Relaxed structures: Pnma GeSe(001) on Ia-3 Pr2O3(100)

3 cells of GeSe(001) on 1 of Pr2O3(100), with [100] along [001]; the film is strained by +2.9% and −1.2% in the plane and +0.3% along its normal. The learned potential PET-MAD placed the film on the substrate, for up to three pairs of terminations. DFT then relaxed up to 6 Å on each side of the interface, with the rest of the substrate held and the rest of the film rigid, and the same atoms of each slab alone.

The interface (Ge60O96Pr64Se60), relaxed in r2SCAN+rVV10:
280
Lattice="11.216 0 0 0 11.216 0 0 0 64" pbc="T T F"
O 1.601 1.501 7.632
O 4.033 9.737 7.635
Pr 0.566 2.927 8.748
Pr 2.809 0.007 8.839
Pr 5.058 8.305 8.752
Pr 8.416 5.614 9.269
O 9.799 3.868 9.927
O 7.042 7.368 9.921
O 4.223 1.483 10.198
O 1.639 4.339 10.175
O 3.98 6.884 10.172
O 1.393 9.741 10.191
O 1.151 1.519 10.534
O 4.458 9.701 10.54
O 7.068 4.445 10.58
O 9.766 6.784 10.579
Pr 2.883 2.855 11.513
Pr 2.723 8.367 11.51
Pr 5.409 0.249 11.633
Pr 0.091 5.287 11.582
Pr 5.514 5.934 11.584
Pr 0.196 10.975 11.629
Pr 8.449 2.919 11.672
Pr 8.376 8.306 11.672
O 9.941 1.387 12.786
O 4.42 4.256 12.825
O 1.194 6.965 12.825
O 6.885 9.829 12.787
O 6.956 1.651 13.032
O 9.872 9.568 13.031
O 3.939 1.216 13.131
O 9.525 4.353 13.075
O 7.309 6.864 13.072
O 1.662 10.008 13.13
O 1.365 3.948 13.225
O 4.246 7.276 13.222
Pr 8.409 0.002 14.072
Pr 2.805 5.61 14.144
Pr 5.272 2.804 14.476
Pr 10.88 2.804 14.476
Pr 0.336 8.412 14.476
Pr 5.944 8.412 14.476
Pr 2.804 0 14.812
Pr 8.412 5.608 14.812
O 1.365 1.673 15.703
O 6.973 3.935 15.703
O 9.851 7.281 15.703
O 4.243 9.543 15.703
O 9.543 1.227 15.841
O 3.935 4.381 15.841
O 1.673 6.835 15.841
O 7.281 9.989 15.841
O 4.381 1.365 16.149
O 9.989 4.243 16.149
O 6.835 6.973 16.149
O 1.227 9.851 16.149
Pr 0 0.336 17.28
Pr 2.804 2.804 17.28
Pr 8.412 2.804 17.28
Pr 5.608 5.272 17.28
Pr 0 5.944 17.28
Pr 2.804 8.412 17.28
Pr 8.412 8.412 17.28
Pr 5.608 10.88 17.28
O 6.835 1.365 18.411
O 1.227 4.243 18.411
O 4.381 6.973 18.411
O 9.989 9.851 18.411
O 1.673 1.227 18.718
O 7.281 4.381 18.718
O 9.543 6.835 18.718
O 3.935 9.989 18.718
O 9.851 1.673 18.857
O 4.243 3.935 18.857
O 1.365 7.281 18.857
O 6.973 9.543 18.857
Pr 8.412 0 19.748
Pr 2.804 5.608 19.748
Pr 0.336 2.804 20.084
Pr 5.944 2.804 20.084
Pr 5.272 8.412 20.084
Pr 10.88 8.412 20.084
Pr 2.804 0 20.42
Pr 8.412 5.608 20.42
O 4.243 1.673 21.311
O 9.851 3.935 21.311
O 6.973 7.281 21.311
O 1.365 9.543 21.311
O 7.281 1.227 21.449
O 1.673 4.381 21.449
O 3.935 6.835 21.449
O 9.543 9.989 21.449
O 1.227 1.365 21.757
O 6.835 4.243 21.757
O 9.989 6.973 21.757
O 4.381 9.851 21.757
Pr 5.608 0.336 22.888
Pr 2.804 2.804 22.888
Pr 8.412 2.804 22.888
Pr 0 5.272 22.888
Pr 5.608 5.944 22.888
Pr 2.804 8.412 22.888
Pr 8.412 8.412 22.888
Pr 0 10.88 22.888
O 9.989 1.365 24.019
O 4.381 4.243 24.019
O 1.227 6.973 24.019
O 6.835 9.851 24.019
O 3.935 1.227 24.326
O 9.543 4.381 24.326
O 7.281 6.835 24.326
O 1.673 9.989 24.326
O 6.973 1.673 24.465
O 1.365 3.935 24.465
O 4.243 7.281 24.465
O 9.851 9.543 24.465
Pr 8.412 0 25.356
Pr 2.804 5.608 25.356
Pr 5.309 2.795 25.689
Pr 10.881 2.814 25.712
Pr 0.3 8.41 25.702
Pr 5.945 8.414 25.719
Pr 8.418 5.614 26.039
Pr 2.817 11.202 26.101
O 7.005 3.92 26.92
O 9.492 1.239 27.034
O 3.941 4.362 27.046
O 9.826 7.291 26.953
O 7.327 9.994 27.046
O 1.341 1.619 27.088
O 1.66 6.843 27.068
O 4.286 9.582 27.14
O 6.799 6.958 27.343
O 4.393 1.368 27.365
O 10.025 4.263 27.361
O 1.239 9.838 27.358
Pr 10.983 0.254 28.448
Pr 2.866 2.928 28.416
Pr 5.666 5.267 28.51
Pr 2.727 8.267 28.457
Pr 5.86 10.95 28.487
Pr 8.521 2.873 28.644
Pr 11.123 5.975 28.586
Pr 8.314 8.325 28.696
O 1.464 4.444 29.42
O 4.133 6.733 29.443
O 10.018 9.722 29.609
O 6.8 1.51 29.696
O 7.245 4.364 29.947
O 9.861 1.516 29.974
O 9.542 6.864 30.029
O 7.014 9.733 30.014
O 4.265 3.757 30.122
O 1.373 7.422 30.178
Pr 2.78 5.582 30.822
Pr 8.526 11.171 31.164
Pr 6.131 3.02 31.271
Pr 10.675 8.27 31.412
O 9.716 9.9 32.508
O 7.3 1.398 32.764
Ge 0.574 5.143 33.196
Ge 8.168 5.095 33.211
Ge 4.603 5.311 33.355
Se 2.607 3.96 34.074
Ge 6.472 1.183 34.309
Se 8.154 7.365 34.329
Se 0.727 7.365 34.404
Se 4.437 7.473 34.515
Se 6.259 4.038 34.595
Se 10.059 4.117 34.602
Ge 10.155 1.467 34.797
Ge 2.66 1.207 35.229
Ge 10.001 7.052 36.085
Ge 2.574 7.046 36.189
Ge 6.359 7.046 36.172
Se 8.206 1.637 36.351
Se 6.322 9.546 36.62
Se 10.028 9.548 36.564
Se 2.555 9.578 36.644
Se 0.668 1.702 36.664
Se 4.396 1.656 36.855
Ge 8.148 4.158 37.106
Ge 4.329 4.122 37.225
Ge 0.709 4.243 37.245
Ge 0.639 9.824 38.34
Ge 8.188 9.831 38.327
Ge 4.464 9.835 38.36
Se 6.298 3.959 38.844
Se 9.994 3.971 38.858
Se 2.503 4.001 39.02
Se 0.681 7.326 38.983
Se 4.42 7.326 38.983
Se 8.159 7.326 38.983
Ge 2.547 1.482 39.475
Ge 6.286 1.482 39.475
Ge 10.025 1.482 39.475
Ge 2.551 7.087 40.703
Ge 6.289 7.087 40.703
Ge 10.028 7.087 40.703
Se 0.676 1.722 41.193
Se 4.414 1.722 41.193
Se 8.153 1.722 41.193
Se 2.546 9.593 41.284
Se 6.285 9.593 41.284
Se 10.024 9.593 41.284
Ge 0.673 4.225 41.761
Ge 4.411 4.225 41.761
Ge 8.15 4.225 41.761
Ge 0.677 9.834 43
Ge 4.416 9.834 43
Ge 8.155 9.834 43
Se 2.544 3.984 43.48
Se 6.282 3.984 43.48
Se 10.021 3.984 43.48
Se 0.681 7.326 43.57
Se 4.42 7.326 43.57
Se 8.159 7.326 43.57
Ge 2.547 1.482 44.061
Ge 6.286 1.482 44.061
Ge 10.025 1.482 44.061
Ge 2.551 7.087 45.289
Ge 6.289 7.087 45.289
Ge 10.028 7.087 45.289
Se 0.676 1.722 45.779
Se 4.414 1.722 45.779
Se 8.153 1.722 45.779
Se 2.546 9.593 45.87
Se 6.285 9.593 45.87
Se 10.024 9.593 45.87
Ge 0.673 4.225 46.348
Ge 4.411 4.225 46.348
Ge 8.15 4.225 46.348
Ge 0.677 9.834 47.586
Ge 4.416 9.834 47.586
Ge 8.155 9.834 47.586
Se 2.544 3.984 48.066
Se 6.282 3.984 48.066
Se 10.021 3.984 48.066
Se 0.681 7.326 48.156
Se 4.42 7.326 48.156
Se 8.159 7.326 48.156
Ge 2.547 1.482 48.648
Ge 6.286 1.482 48.648
Ge 10.025 1.482 48.648
Ge 2.551 7.087 49.876
Ge 6.289 7.087 49.876
Ge 10.028 7.087 49.876
Se 0.676 1.722 50.365
Se 4.414 1.722 50.365
Se 8.153 1.722 50.365
Se 2.546 9.593 50.457
Se 6.285 9.593 50.457
Se 10.024 9.593 50.457
Ge 0.672 4.198 51.063
Ge 4.411 4.198 51.063
Ge 8.149 4.198 51.063
Ge 0.677 9.903 52.142
Ge 4.416 9.903 52.142
Ge 8.155 9.903 52.142
Se 2.543 3.921 52.77
Se 6.282 3.921 52.77
Se 10.02 3.921 52.77
Se 0.684 7.37 52.786
Se 4.423 7.37 52.786
Se 8.161 7.37 52.786
Ge 2.543 1.406 53.327
Ge 6.281 1.406 53.327
Ge 10.02 1.406 53.327
Ge 2.552 7.137 54.475
Ge 6.29 7.137 54.475
Ge 10.029 7.137 54.475
Se 2.55 9.697 54.893
Se 6.289 9.697 54.893
Se 10.027 9.697 54.893
Se 0.673 1.719 55.034
Se 4.412 1.719 55.034
Se 8.15 1.719 55.034
Ge 0.679 10.701 56.283
Ge 4.418 10.701 56.283
Ge 8.157 10.701 56.283
